Relaxed structures from a DFT study of HfCl4 adsorbed on bare InP(110)

They can include metastable forms and reference structures, such as a clean host or a free molecule. Learned potentials proposed many of the starting structures, and made any amorphous part.

A slab (Cl4HfIn30P30), relaxed in r2SCAN+rVV10 with the first 24 atoms held:
65
Lattice="12.4857 0 0 0 11.7716 0 0 0 30" pbc="T T F"
P 2.082 1.655 5
P 6.243 1.657 5.001
P 10.404 1.655 5
P 2.081 7.543 5.002
P 6.243 7.545 5.001
P 10.405 7.543 5.002
In 0 0.414 5.651
In 4.163 0.413 5.651
In 8.323 0.413 5.651
In 0 6.3 5.651
In 4.162 6.301 5.651
In 8.323 6.301 5.651
In 2.083 2.927 7.23
In 6.243 2.928 7.231
In 10.403 2.927 7.23
In 2.08 8.813 7.234
In 6.243 8.815 7.232
In 10.406 8.813 7.234
P 0 4.403 7.308
P 4.162 4.407 7.311
P 8.323 4.407 7.311
P 0 10.293 7.313
P 4.161 10.292 7.313
P 8.325 10.292 7.313
In 4.169 0.021 9.395
In 12.478 0.024 9.392
P 2.082 1.511 9.383
P 6.253 1.504 9.384
P 10.394 1.505 9.384
In 4.187 5.895 9.386
In 8.323 5.874 9.405
In 12.461 5.893 9.383
P 2.081 7.364 9.37
P 6.254 7.398 9.396
P 10.394 7.396 9.398
In 8.324 11.768 9.403
P 4.177 4.362 11.433
P 12.472 4.361 11.431
In 2.079 8.937 11.382
P 8.324 4.367 11.476
In 6.237 8.83 11.545
In 10.411 8.831 11.546
P 4.178 10.337 11.482
P 8.324 10.3 11.5
P 12.469 10.339 11.477
In 2.082 2.884 11.566
In 6.247 2.856 11.582
In 10.401 2.857 11.581
In 4.36 6.19 13.113
In 12.287 6.19 13.109
In 8.324 6.273 13.11
In 8.324 0.408 13.203
In 0.057 0.315 13.34
In 4.106 0.316 13.342
P 2.08 7.319 13.429
P 6.226 1.626 13.815
P 10.423 1.627 13.814
P 2.081 1.73 13.793
P 6.286 7.571 13.805
P 10.362 7.57 13.807
Cl 0.37 10.288 15.318
Cl 3.779 10.315 15.359
Hf 2.09 8.511 15.655
Cl 3.795 7.31 16.731
Cl 0.406 7.333 16.783

A slab (Cl4HfIn30P30), relaxed in r2SCAN+rVV10 with the first 24 atoms held:
65
Lattice="12.4857 0 0 0 11.7716 0 0 0 30" pbc="T T F"
P 2.082 1.655 5
P 6.243 1.657 5.001
P 10.404 1.655 5
P 2.081 7.543 5.002
P 6.243 7.545 5.001
P 10.405 7.543 5.002
In 0 0.414 5.651
In 4.163 0.413 5.651
In 8.323 0.413 5.651
In 0 6.3 5.651
In 4.162 6.301 5.651
In 8.323 6.301 5.651
In 2.083 2.927 7.23
In 6.243 2.928 7.231
In 10.403 2.927 7.23
In 2.08 8.813 7.234
In 6.243 8.815 7.232
In 10.406 8.813 7.234
P 0 4.403 7.308
P 4.162 4.407 7.311
P 8.323 4.407 7.311
P 0 10.293 7.313
P 4.161 10.292 7.313
P 8.325 10.292 7.313
In 0.002 0.008 9.396
In 4.162 0.013 9.404
In 8.332 0.038 9.372
P 2.081 1.505 9.389
P 6.24 1.517 9.389
P 10.416 1.513 9.382
In 4.142 5.884 9.401
In 8.338 5.896 9.383
In 12.484 5.872 9.399
P 2.071 7.388 9.386
P 6.237 7.37 9.378
P 10.414 7.392 9.398
P 8.325 4.364 11.434
In 6.271 8.919 11.415
P 8.351 10.343 11.434
P 4.145 4.383 11.475
P 12.48 4.366 11.471
In 2.08 8.825 11.523
In 10.405 8.838 11.539
P 0.003 10.306 11.485
P 4.157 10.316 11.496
In 2.079 2.873 11.58
In 6.225 2.89 11.577
In 10.4 2.864 11.58
In 8.524 6.209 13.089
In 0.008 6.278 13.094
In 12.47 0.408 13.189
In 4.021 6.224 13.178
In 4.185 0.338 13.308
In 8.265 0.305 13.293
P 6.285 7.36 13.498
P 2.077 1.633 13.816
P 10.371 1.621 13.808
P 6.235 1.697 13.799
P 2.031 7.586 13.771
P 10.455 7.57 13.798
Cl 7.912 10.122 15.102
Cl 4.449 10.378 15.612
Hf 6.047 8.599 15.757
Cl 4.433 6.942 16.333
Cl 7.362 8.04 17.59

A slab (Cl4HfIn30P30), relaxed in r2SCAN+rVV10 with the first 24 atoms held:
65
Lattice="12.4857 0 0 0 11.7716 0 0 0 30" pbc="T T F"
P 2.082 1.655 5
P 6.243 1.657 5.001
P 10.404 1.655 5
P 2.081 7.543 5.002
P 6.243 7.545 5.001
P 10.405 7.543 5.002
In 0 0.414 5.651
In 4.163 0.413 5.651
In 8.323 0.413 5.651
In 0 6.3 5.651
In 4.162 6.301 5.651
In 8.323 6.301 5.651
In 2.083 2.927 7.23
In 6.243 2.928 7.231
In 10.403 2.927 7.23
In 2.08 8.813 7.234
In 6.243 8.815 7.232
In 10.406 8.813 7.234
P 0 4.403 7.308
P 4.162 4.407 7.311
P 8.323 4.407 7.311
P 0 10.293 7.313
P 4.161 10.292 7.313
P 8.325 10.292 7.313
In 0.004 0.027 9.379
In 4.163 0.008 9.399
In 8.323 0.027 9.379
P 2.085 1.513 9.388
P 6.242 1.513 9.389
P 10.406 1.522 9.396
In 0.01 5.885 9.393
In 4.164 5.885 9.392
In 8.316 5.888 9.396
P 2.085 7.388 9.394
P 6.24 7.39 9.393
P 10.407 7.376 9.383
P 4.165 4.357 11.443
P 0.02 10.316 11.44
P 8.309 10.316 11.44
P 8.338 4.401 11.482
P 12.477 4.399 11.48
In 2.082 8.818 11.545
In 6.246 8.818 11.544
In 10.407 8.892 11.453
P 4.164 10.295 11.486
In 2.069 2.895 11.57
In 6.262 2.894 11.572
In 10.406 2.887 11.594
In 4.166 6.237 13.089
In 0.089 6.278 13.14
In 8.243 6.282 13.141
In 8.337 0.324 13.245
In 12.479 0.329 13.241
In 4.165 0.416 13.164
P 10.41 7.512 13.643
P 2.074 1.641 13.797
P 6.257 1.639 13.798
P 10.407 1.634 13.808
P 2.135 7.533 13.784
P 6.195 7.535 13.784
Cl 0 10.005 15.18
Cl 8.353 9.99 15.177
Hf 10.424 9.09 15.956
Cl 10.465 7.053 17.066
Cl 10.408 10.435 17.861
